Relaxed crystal structures

PdGaAl (P4/nmm), relaxed in r2SCAN:
{"group": "P4/nmm", "origin": 1, "cell": {"a": 4.18, "c": 5.895}, "sites": [["Al", "2a", 0, 0, 0], ["Ga", "2b", 0, 0, 0.5], ["Pd", "2c", 0, 0.5, 0.2437]]}

ThGaAl (P-6m2), relaxed in r2SCAN:
{"group": "P-6m2", "cell": {"a": 4.288, "c": 4.273}, "sites": [["Th", "1a", 0, 0, 0], ["Al", "1d", "1/3", "2/3", 0.5], ["Ga", "1f", "2/3", "1/3", 0.5]]}
